Relaxed point defects in Mg2Ti3O8 (P63mc)

Each is one defect in a periodic cell, named by the atoms that it adds and removes. Nearby atoms may have rearranged, and its site needn't be the most stable one. Unless it was free, the lattice is the bulk crystal's, which may come from another functional.

Mn in place of one Ti atom (Mg12MnO48Ti17, charge +3, atomic moments summing to 3.7 μB), loosely relaxed in r2SCAN:
78
Lattice="-8.8731 -5.1229 0 0 -10.2458 0 -5.9154 0 9.3406" pbc="T T T"
Mg -2.974 -11.943 0.002
Mg -5.944 -6.88 0.003
O -8.884 -10.095 0.44
O -5.916 -4.968 0.442
O -7.209 -12.917 0.472
O -2.963 -10.052 0.481
O -7.591 -7.807 0.482
O -4.283 -7.786 0.494
O -1.645 -7.782 0.478
O -4.573 -2.678 0.515
O -1.365 -2.68 0.51
O -5.908 -10.251 0.626
O -8.891 -5.126 0.616
O -2.958 -5.143 0.601
Ti -4.49 -4.376 1.516
Ti -1.43 -4.369 1.512
Ti -4.457 -9.429 1.637
Ti -1.467 -9.439 1.616
Ti -8.872 -6.801 1.65
Ti -2.945 -6.808 1.63
Ti -5.928 -11.923 1.656
Ti -7.32 -9.394 1.655
Ti -7.481 -4.264 1.652
O -7.43 -5.964 2.546
O -8.882 -13.691 2.568
O -10.388 -11.067 2.571
O -7.373 -11.088 2.568
O -4.466 -11.089 2.57
O -5.919 -8.566 2.57
O -10.326 -5.964 2.57
O -4.396 -5.945 2.57
O -2.965 -3.397 2.557
O -8.875 -8.57 2.658
O -2.949 -8.544 2.685
O -5.926 -3.446 2.654
Mg -5.916 -6.798 3.635
Mg -8.895 -11.946 3.662
Mg -2.96 -1.643 3.692
Mg -8.876 -8.503 4.63
Mg -5.931 -3.412 4.619
Mg -11.76 -13.625 4.663
O -7.567 -12.699 5.134
O -7.223 -7.571 5.138
O -4.569 -7.6 5.126
O -10.168 -12.566 5.187
O -10.517 -7.591 5.165
O -11.844 -5.296 5.183
O -5.867 -5.302 5.15
O -4.274 -2.495 5.157
O -11.757 -10.283 5.319
O -8.869 -10.342 5.306
O -5.903 -10.271 5.29
O -8.884 -5.115 5.296
Ti -5.844 -8.533 6.141
Ti -11.864 -8.543 6.206
Ti -7.327 -11.212 6.267
Ti -10.319 -5.953 6.315
Ti -7.454 -5.962 6.327
Ti -4.441 -5.891 6.254
Ti -8.906 -3.465 6.343
Ti -4.443 -0.779 6.331
Mn -10.409 -11.094 6.389
O -13.379 -14.507 7.242
O -11.722 -11.918 7.212
O -10.357 -9.531 7.235
O -13.245 -9.424 7.238
O -7.481 -9.396 7.155
O -8.866 -6.802 7.236
O -10.355 -4.269 7.22
O -7.421 -4.265 7.215
O -8.904 -11.958 7.345
O -11.821 -6.861 7.34
O -5.885 -6.841 7.305
O -5.921 -1.666 7.263
Mg -11.838 -13.666 8.374
Mg -8.901 -8.521 8.399
Mg -5.9 -3.421 8.359
Mg -5.898 -6.88 9.309

Mn in place of one Ti atom (Mg12MnO48Ti17, charge +1, atomic moments summing to 3.8 μB), loosely relaxed in r2SCAN:
78
Lattice="-8.8731 -5.1229 0 0 -10.2458 0 -5.9154 0 9.3406" pbc="T T T"
Mg -8.87 -11.957 0.008
Mg -2.98 -11.952 0
Mg -5.918 -6.847 0.02
O -7.23 -12.916 0.47
O -8.877 -10.058 0.47
O -2.959 -10.064 0.483
O -7.568 -7.786 0.471
O -4.273 -7.797 0.468
O -1.646 -7.789 0.467
O -5.921 -4.95 0.495
O -4.608 -2.671 0.484
O -1.327 -2.661 0.464
O -5.921 -10.26 0.609
O -8.877 -5.123 0.614
O -2.971 -5.126 0.613
Ti -5.922 -11.923 1.629
Ti -7.371 -9.421 1.613
Ti -4.474 -9.418 1.622
Ti -1.454 -9.419 1.623
Ti -8.883 -6.798 1.613
Ti -2.955 -6.799 1.61
Ti -7.438 -4.292 1.639
Ti -4.409 -4.3 1.645
Ti -1.52 -4.289 1.617
O -10.38 -11.093 2.538
O -5.919 -8.574 2.547
O -8.886 -13.692 2.567
O -7.378 -11.089 2.556
O -4.469 -11.095 2.555
O -10.328 -5.969 2.556
O -7.432 -5.969 2.554
O -4.409 -5.977 2.559
O -2.958 -3.455 2.562
O -8.878 -8.543 2.671
O -2.96 -8.546 2.677
O -5.924 -3.418 2.687
Mg -5.926 -6.843 3.642
Mg -8.898 -11.94 3.669
Mg -2.958 -1.711 3.663
Mg -8.856 -8.518 4.654
Mg -2.953 -8.546 4.653
Mg -5.941 -3.369 4.663
O -7.598 -12.697 5.147
O -11.83 -5.326 5.15
O -5.9 -5.285 5.11
O -10.245 -12.659 5.213
O -8.905 -10.416 5.157
O -10.5 -7.597 5.167
O -7.202 -7.575 5.153
O -4.555 -7.578 5.188
O -4.254 -2.5 5.16
O -11.758 -10.275 5.287
O -5.907 -10.238 5.293
O -8.88 -5.112 5.296
Mn -10.302 -11.047 6.248
Ti -4.478 -5.874 6.178
Ti -7.35 -11.072 6.309
Ti -11.8 -8.583 6.257
Ti -5.901 -8.564 6.323
Ti -7.477 -5.984 6.321
Ti -10.349 -5.929 6.305
Ti -8.86 -3.441 6.322
Ti -4.469 -0.837 6.31
O -13.322 -14.546 7.238
O -11.73 -11.926 7.236
O -10.371 -9.496 7.233
O -13.272 -9.429 7.209
O -7.357 -9.391 7.224
O -8.873 -6.809 7.229
O -10.333 -4.283 7.236
O -7.425 -4.277 7.221
O -5.926 -1.69 7.214
O -8.887 -11.907 7.321
O -11.82 -6.839 7.35
O -5.898 -6.8 7.33
Mg -11.82 -13.717 8.413
Mg -8.878 -8.57 8.372
Mg -5.908 -3.428 8.365

Mn in place of one Ti atom (Mg12MnO48Ti17, charge -1, atomic moments summing to 3.9 μB), loosely relaxed in r2SCAN:
78
Lattice="-8.8731 -5.1229 0 0 -10.2458 0 -5.9154 0 9.3406" pbc="T T T"
Mg -0.002 -6.834 -0.001
O -7.242 -12.918 0.504
O -8.877 -10.053 0.468
O -2.961 -10.055 0.484
O -7.567 -7.779 0.468
O -4.271 -7.779 0.482
O -1.647 -7.783 0.483
O -5.921 -4.942 0.496
O -4.605 -2.664 0.488
O -1.327 -2.655 0.465
O -5.917 -10.248 0.613
O -8.876 -5.117 0.619
O -2.968 -5.124 0.614
Ti -5.917 -11.918 1.625
Ti -7.366 -9.412 1.614
Ti -4.473 -9.409 1.626
Ti -1.454 -9.414 1.628
Ti -8.879 -6.792 1.61
Ti -2.96 -6.792 1.63
Ti -4.408 -4.288 1.636
Ti -1.516 -4.283 1.613
Ti -7.431 -4.288 1.651
O -10.373 -11.085 2.535
O -7.374 -11.087 2.535
O -5.923 -8.563 2.544
O -10.33 -5.968 2.546
O -8.884 -13.696 2.565
O -4.465 -11.085 2.55
O -7.426 -5.975 2.551
O -4.41 -5.965 2.558
O -2.956 -3.446 2.551
O -8.879 -8.534 2.663
O -2.963 -8.54 2.687
O -5.915 -3.419 2.694
Mg -8.882 -11.946 3.697
Mg -5.912 -6.829 3.712
Mg -2.959 -1.704 3.704
Mg -11.833 -13.657 4.707
Mg -8.865 -8.519 4.674
Mg -5.904 -3.423 4.718
O -10.192 -12.709 5.15
O -7.561 -12.728 5.13
O -8.755 -10.406 5.062
O -10.511 -7.585 5.132
O -7.225 -7.587 5.142
O -4.606 -7.593 5.145
O -11.823 -5.311 5.144
O -5.939 -5.317 5.139
O -4.267 -2.455 5.128
O -11.78 -10.281 5.309
O -5.896 -10.236 5.273
O -8.883 -5.115 5.284
Ti -7.393 -11.042 6.219
Mn -10.347 -11.09 6.3
Ti -11.775 -8.638 6.296
Ti -5.899 -8.582 6.305
Ti -10.317 -5.965 6.3
Ti -7.404 -5.93 6.268
Ti -8.901 -3.426 6.288
Ti -4.476 -0.886 6.296
Ti -4.346 -6.009 6.367
O -13.346 -14.545 7.233
O -13.284 -9.395 7.208
O -10.366 -9.391 7.242
O -7.359 -9.408 7.225
O -8.877 -6.799 7.217
O -10.331 -4.285 7.235
O -7.428 -4.278 7.224
O -5.917 -1.688 7.2
O -11.955 -11.971 7.32
O -8.887 -11.936 7.328
O -11.826 -6.829 7.351
O -5.938 -6.836 7.358
Mg -8.866 -8.538 8.337
Mg -5.918 -3.413 8.322
Mg -11.846 -13.688 8.361
Mg -8.89 -11.946 9.31
Mg -11.832 -6.835 9.333

Mn in place of one Ti atom (Mg12MnO48Ti17, charge +2, atomic moments summing to 1.2 μB), loosely relaxed in r2SCAN:
78
Lattice="-8.8731 -5.1229 0 0 -10.2458 0 -5.9154 0 9.3406" pbc="T T T"
O -4.297 -7.784 0.441
O -1.345 -2.641 0.447
O -7.22 -12.91 0.467
O -8.908 -10.086 0.519
O -2.956 -10.025 0.485
O -7.59 -7.798 0.476
O -1.636 -7.734 0.515
O -5.908 -4.949 0.494
O -4.601 -2.663 0.5
O -5.928 -10.257 0.622
O -8.879 -5.109 0.622
O -2.973 -5.119 0.609
Ti -3.07 -6.831 1.518
Ti -1.551 -4.155 1.531
Ti -5.931 -11.919 1.629
Ti -8.823 -6.762 1.639
Ti -7.452 -4.257 1.628
Ti -4.436 -4.296 1.617
Ti -7.381 -9.42 1.657
Ti -4.486 -9.449 1.656
Ti -1.465 -9.424 1.66
O -8.877 -13.685 2.575
O -10.342 -11.107 2.553
O -7.373 -11.089 2.575
O -4.459 -11.094 2.559
O -5.924 -8.571 2.553
O -10.325 -5.963 2.555
O -7.412 -5.962 2.555
O -4.389 -5.976 2.568
O -2.952 -3.466 2.574
O -8.894 -8.527 2.666
O -2.98 -8.53 2.669
O -5.928 -3.415 2.679
Mg -8.85 -11.967 3.735
Mg -5.91 -6.839 3.676
Mg -2.946 -1.71 3.676
Mg -11.809 -13.65 4.669
Mg -8.866 -8.55 4.665
Mg -5.937 -3.401 4.666
O -7.217 -7.581 5.149
O -11.819 -5.323 5.142
O -5.865 -5.301 5.137
O -4.259 -2.505 5.143
O -7.569 -12.714 5.17
O -10.201 -12.644 5.187
O -8.913 -10.448 5.183
O -10.505 -7.613 5.152
O -4.581 -7.598 5.156
O -11.754 -10.3 5.287
O -5.922 -10.253 5.291
O -8.87 -5.116 5.297
Ti -11.822 -8.564 6.205
Ti -4.447 -5.913 6.222
Mn -10.396 -11.109 6.331
Ti -7.39 -11.045 6.319
Ti -5.88 -8.574 6.286
Ti -7.477 -6.008 6.316
Ti -10.355 -5.91 6.288
Ti -8.823 -3.444 6.324
Ti -4.496 -0.844 6.32
O -13.318 -14.546 7.227
O -11.716 -11.917 7.2
O -10.327 -9.523 7.182
O -13.229 -9.434 7.231
O -7.355 -9.391 7.232
O -8.872 -6.815 7.231
O -10.332 -4.281 7.223
O -7.409 -4.292 7.232
O -5.92 -1.683 7.227
O -8.913 -11.93 7.347
O -11.824 -6.865 7.33
O -5.877 -6.826 7.33
Mg -8.851 -8.559 8.346
Mg -5.896 -3.425 8.338
Mg -11.807 -13.686 8.369
Mg -8.912 -11.913 9.337
Mg -11.875 -6.841 9.322
Mg -5.902 -6.838 9.317

Mn in place of one Ti atom (Mg32MnO128Ti47, atomic moments summing to 2.9 μB), relaxed in r2SCAN:
208
Lattice="0 -10.2458 -9.3406 0 -10.2458 9.3406 -11.8308 0 -9.3406" pbc="T T T"
O -11.828 -10.242 -18.07
Ti -11.828 -11.915 -17.064
O -10.375 -11.086 -16.132
Mg -11.827 -13.664 -14
Mg -8.88 -8.535 -13.998
O -11.822 -15.564 -13.532
O -10.183 -12.709 -13.535
O -8.872 -10.437 -13.534
O -10.53 -7.587 -13.534
O -5.909 -10.257 -13.402
Ti -8.866 -13.703 -12.389
Ti -10.382 -11.079 -12.393
Ti -7.356 -11.086 -12.39
Ti -5.904 -8.59 -12.388
Ti -10.33 -5.953 -12.378
O -10.319 -14.534 -11.461
O -11.825 -11.925 -11.466
O -5.912 -11.936 -11.463
O -10.383 -9.398 -11.457
O -7.364 -9.413 -11.461
O -4.453 -9.424 -11.462
O -8.887 -6.807 -11.461
O -10.322 -4.287 -11.454
O -11.823 -17.081 -11.33
O -8.872 -11.953 -11.332
Mg -11.825 -13.662 -10.329
Mg -5.9 -13.671 -10.331
Mg -8.869 -8.541 -10.326
Mg -11.829 -17.076 -9.33
Mg -8.868 -11.954 -9.332
Mg -2.954 -11.955 -9.331
Mg -5.914 -6.831 -9.331
O -10.184 -18.025 -8.861
O -11.826 -15.176 -8.866
O -5.91 -15.179 -8.864
O -10.515 -12.901 -8.866
O -7.223 -12.905 -8.868
O -4.598 -12.905 -8.866
O -8.872 -10.053 -8.866
O -2.956 -10.056 -8.863
O -10.192 -7.775 -8.872
O -7.56 -7.78 -8.868
O -4.268 -7.781 -8.866
O -11.826 -4.933 -8.857
O -5.913 -4.932 -8.864
O -10.516 -2.659 -8.866
O -8.872 -15.369 -8.728
O -11.829 -10.244 -8.729
O -5.913 -10.245 -8.73
O -8.87 -5.12 -8.729
Ti -10.384 -19.655 -7.714
Ti -8.873 -17.036 -7.714
Ti -10.317 -14.532 -7.718
Ti -7.423 -14.533 -7.719
Ti -4.4 -14.535 -7.715
Ti -11.828 -11.914 -7.718
Ti -5.913 -11.916 -7.721
Ti -10.384 -9.407 -7.72
Ti -7.36 -9.41 -7.72
Ti -4.467 -9.41 -7.716
Ti -1.445 -9.411 -7.718
Ti -8.873 -6.79 -7.721
Ti -2.955 -6.793 -7.722
Ti -10.316 -4.287 -7.716
Ti -7.424 -4.287 -7.715
O -10.328 -16.204 -6.783
O -7.417 -16.207 -6.789
O -4.41 -16.209 -6.787
O -8.869 -13.688 -6.792
O -2.955 -13.689 -6.788
O -10.374 -11.083 -6.793
O -7.369 -11.085 -6.794
O -4.46 -11.085 -6.791
O -1.453 -11.088 -6.794
O -11.827 -8.57 -6.786
O -5.915 -8.566 -6.792
O -0.002 -8.567 -6.783
O -10.321 -5.961 -6.787
O -7.417 -5.963 -6.792
O -4.407 -5.962 -6.792
O -8.87 -3.442 -6.789
O -8.872 -18.782 -6.657
O -11.827 -13.661 -6.659
O -5.913 -13.66 -6.659
O -8.872 -8.535 -6.662
O -2.954 -8.537 -6.658
O -11.828 -3.412 -6.659
O -5.912 -3.414 -6.659
Mg -5.914 -17.079 -5.655
Mg -8.871 -11.954 -5.657
Mg -2.955 -11.953 -5.657
Mg -11.825 -6.833 -5.655
Mg -5.909 -6.831 -5.655
Mg -0.012 -6.823 -5.654
Mg -8.87 -1.706 -5.657
Mg -5.91 -13.665 -4.66
Mg -8.866 -8.541 -4.661
Mg -2.957 -8.531 -4.656
Mg -5.906 -3.42 -4.655
O -7.228 -17.842 -4.193
O -4.6 -17.839 -4.193
O -5.919 -15.565 -4.192
O -10.182 -12.719 -4.195
O -7.556 -12.715 -4.193
O -4.265 -12.711 -4.194
O -1.641 -12.712 -4.194
O -8.87 -10.442 -4.192
O -2.952 -10.435 -4.195
O -10.511 -7.593 -4.192
O -7.221 -7.589 -4.193
O -4.601 -7.597 -4.196
O -1.331 -7.553 -4.178
O -5.891 -5.32 -4.195
O -0.035 -5.318 -4.176
O -7.557 -2.467 -4.196
O -4.256 -2.481 -4.198
O -8.885 -15.375 -4.06
O -2.955 -15.372 -4.059
O -11.825 -10.25 -4.057
O -5.909 -10.249 -4.059
O -0.001 -10.234 -4.062
O -2.885 -5.166 -4.058
O -8.861 -5.123 -4.06
Ti -7.431 -16.216 -3.05
Ti -8.866 -13.702 -3.05
Ti -7.405 -5.956 -3.051
Mn -1.48 -5.981 -3.08
Ti -4.462 -0.86 -3.053
Ti -4.402 -16.208 -3.047
Ti -1.506 -16.208 -3.048
Ti -2.954 -13.703 -3.048
Ti -10.382 -11.087 -3.046
Ti -7.356 -11.08 -3.046
Ti -4.465 -11.081 -3.046
Ti -1.444 -11.081 -3.049
Ti -11.825 -8.581 -3.046
Ti -5.906 -8.578 -3.048
Ti -0.002 -8.573 -3.041
Ti -10.305 -5.964 -3.047
Ti -4.358 -5.975 -3.044
Ti -2.913 -3.486 -3.046
O -2.955 -17.053 -2.122
O -7.418 -14.541 -2.122
O -4.409 -14.533 -2.121
O -1.499 -14.533 -2.12
O -11.827 -11.938 -2.12
O -5.911 -11.928 -2.121
O -10.372 -9.414 -2.116
O -7.364 -9.409 -2.118
O -4.45 -9.406 -2.118
O -1.45 -9.412 -2.117
O -8.856 -6.803 -2.121
O -2.901 -6.789 -2.133
O -7.409 -4.284 -2.121
O -4.392 -4.299 -2.134
O -1.49 -4.341 -2.129
O -5.916 -17.085 -1.99
O -8.868 -11.961 -1.99
O -2.952 -11.956 -1.99
O -5.89 -6.837 -1.99
O -0.035 -6.814 -2.012
O -2.941 -1.729 -1.99
Mg -2.956 -18.79 -0.988
Mg -5.914 -13.664 -0.987
Mg -8.869 -8.538 -0.986
Mg -2.94 -8.528 -0.989
Mg -0.001 -3.435 -0.988
Mg -8.871 -11.954 0.01
Mg -2.955 -11.952 0.01
Mg -5.912 -6.832 0.01
Mg -0.012 -6.822 -0.007
O -1.643 -18.028 0.473
O -7.225 -12.903 0.476
O -4.6 -12.903 0.475
O -1.309 -12.902 0.473
O -8.871 -10.053 0.479
O -2.953 -10.052 0.476
O -7.559 -7.778 0.478
O -4.264 -7.777 0.472
O -1.64 -7.781 0.482
O -1.311 -2.661 0.472
O -2.956 -15.367 0.609
O -5.914 -10.244 0.611
O -2.954 -5.122 0.616
Ti -4.402 -14.533 1.622
Ti -1.508 -14.532 1.619
Ti -5.913 -11.914 1.622
Ti -7.359 -9.41 1.624
Ti -4.465 -9.41 1.619
Ti -1.444 -9.411 1.626
Ti -2.954 -6.792 1.626
Ti -1.508 -4.288 1.627
O -1.5 -16.208 2.542
O -2.954 -13.691 2.548
O -4.457 -11.084 2.547
O -5.911 -8.566 2.548
O -7.367 -11.084 2.551
O -1.452 -11.088 2.551
O -1.501 -5.962 2.555
O -2.957 -8.538 2.683
Mg -2.954 -11.958 3.685
Mg -0.002 -13.666 4.682
Mg -2.954 -8.544 4.684
O -1.635 -12.714 5.146
O -2.951 -10.446 5.149
O -1.307 -7.593 5.148
Ti -1.441 -11.085 6.296
O -1.448 -9.412 7.224

One Ti vacancy (Mg12O48Ti17, net moment 2 μB), relaxed in r2SCAN:
77
Lattice="8.8731 5.1229 0 -8.8731 5.1229 0 2.9577 5.1229 9.3406" pbc="T T T"
O 1.699 2.398 0.421
O 4.659 7.53 0.445
O -4.578 7.574 0.402
O -1.547 2.512 0.529
O -5.835 5.202 0.518
O 0.062 5.293 0.481
O 6.018 5.302 0.453
O -1.264 7.553 0.485
O 1.361 7.581 0.465
O -2.909 5.088 0.648
O 2.997 5.106 0.593
O 0.047 10.231 0.623
Ti 3.123 3.425 1.562
Ti 1.485 5.811 1.632
Ti -7.454 6.027 1.647
Ti 4.393 6.036 1.608
Ti -1.525 6.053 1.618
Ti 0.183 8.545 1.576
Ti -2.763 3.441 1.68
Ti -4.407 5.803 1.655
Ti 7.427 5.822 1.653
O 1.563 4.211 2.512
O 4.481 4.267 2.488
O -2.945 6.805 2.53
O 2.995 6.767 2.543
O -1.458 4.312 2.594
O -5.865 6.818 2.63
O 8.917 6.782 2.561
O -1.391 9.368 2.554
O 1.495 9.406 2.553
O 4.524 9.354 2.583
O 0.057 6.82 2.652
O 5.951 6.8 2.663
Mg 2.956 8.484 3.646
Mg -2.918 8.563 3.64
Mg -0.016 3.443 3.754
Mg -5.98 6.891 4.593
Mg 0.062 6.857 4.645
Mg 5.937 6.787 4.66
O -4.311 7.791 5.045
O 2.929 10.109 5.037
O 0.227 5.001 5.071
O 7.614 7.602 5.086
O 1.72 7.775 5.139
O 10.194 7.785 5.142
O -2.908 10.01 5.121
O -1.623 7.687 5.166
O 4.382 7.824 5.196
O 5.774 10.325 5.186
O 3.023 5.174 5.314
O -0.003 10.188 5.314
Ti -3.119 6.822 6.018
Ti 4.336 9.559 6.016
Ti 1.39 4.326 6.238
Ti -0.095 12.036 6.247
Ti 2.939 6.818 6.3
Ti -1.478 9.433 6.276
Ti 1.368 9.438 6.392
Ti -4.516 9.461 6.382
O 4.468 5.996 7.247
O -0.009 8.519 7.25
O 1.512 11.013 7.237
O 4.523 11.049 7.21
O -1.475 11.054 7.238
O 3.062 13.678 7.226
O 1.551 6.008 7.259
O -2.944 8.486 7.297
O 3.027 8.577 7.31
O 9.108 8.423 7.389
O 7.379 10.888 7.392
O 7.078 9.714 7.511
Mg 2.994 11.933 8.305
Mg 5.959 6.581 8.452
Mg 0.214 6.91 8.452
Mg -2.894 8.458 9.27
Mg 3.049 8.536 9.291
Mg 0.068 13.629 9.327
